Relaxed crystal structures

KPtCuC4 (Cmme), relaxed in r2SCAN+rVV10:
{"group": "Cmme", "cell": {"a": 4.947, "b": 8.565, "c": 11.054}, "sites": [["Cu", "4a", 0.25, 0, 0], ["Pt", "4g", 0, 0.25, 0.9727], ["K", "4g", 0, 0.25, 0.2465], ["C", "8m", 0, 0.0833, 0.5007], ["C", "8k", 0.25, 0.1666, 0.5]]}

CsPtCuC4 (Cmme), relaxed in r2SCAN+rVV10:
{"group": "Cmme", "cell": {"a": 4.961, "b": 8.574, "c": 12.317}, "sites": [["Cu", "4a", 0.25, 0, 0], ["Pt", "4g", 0, 0.25, 0.9781], ["Cs", "4g", 0, 0.25, 0.2429], ["C", "8m", 0, 0.0833, 0.5007], ["C", "8k", 0.25, 0.1666, 0.5]]}

Zr2CuSi2AsTe (P4/nmm), relaxed in r2SCAN+rVV10:
{"group": "P4/nmm", "origin": 2, "cell": {"a": 3.661, "c": 19.614}, "sites": [["Cu", "2a", 0.75, 0.25, 0], ["As", "2c", 0.25, 0.25, 0.086], ["Zr", "2c", 0.25, 0.25, 0.8648], ["Si", "4f", 0.75, 0.25, 0.2449], ["Zr", "2c", 0.25, 0.25, 0.3531], ["Te", "2c", 0.25, 0.25, 0.5766]]}

KZr4Cu2Si4P2Se2F (P-4m2), relaxed in r2SCAN+rVV10:
{"group": "P-4m2", "cell": {"a": 3.559, "c": 22.439}, "sites": [["Cu", "1a", 0, 0, 0], ["Cu", "1b", 0.5, 0.5, 0], ["P", "2g", 0, 0.5, 0.0716], ["Zr", "2g", 0, 0.5, 0.885], ["Si", "2e", 0, 0, 0.2118], ["Si", "2f", 0.5, 0.5, 0.2118], ["Zr", "2g", 0, 0.5, 0.308], ["Se", "2g", 0, 0.5, 0.6408], ["K", "1d", 0, 0, 0.5], ["F", "1c", 0.5, 0.5, 0.5]]}

KZr4Cu2Si4P2Se2F (I4/mmm), relaxed in r2SCAN+rVV10:
{"group": "I4/mmm", "cell": {"a": 3.56, "c": 45.636}, "sites": [["K", "2a", 0, 0, 0], ["F", "2b", 0, 0, 0.5], ["Se", "4e", 0, 0, 0.0737], ["Zr", "4e", 0, 0, 0.4014], ["Si", "8g", 0, 0.5, 0.146], ["Zr", "4e", 0, 0, 0.1937], ["P", "4e", 0, 0, 0.2851], ["Cu", "4d", 0, 0.5, 0.25]]}

NaZr4Cu2Si4P2Se2Cl (I4/mmm), relaxed in r2SCAN+rVV10:
{"group": "I4/mmm", "cell": {"a": 3.582, "c": 44.097}, "sites": [["Na", "2a", 0, 0, 0], ["Cl", "2b", 0, 0, 0.5], ["Se", "4e", 0, 0, 0.0688], ["Zr", "4e", 0, 0, 0.4059], ["Si", "8g", 0, 0.5, 0.1429], ["Zr", "4e", 0, 0, 0.1921], ["P", "4e", 0, 0, 0.2861], ["Cu", "4d", 0, 0.5, 0.25]]}
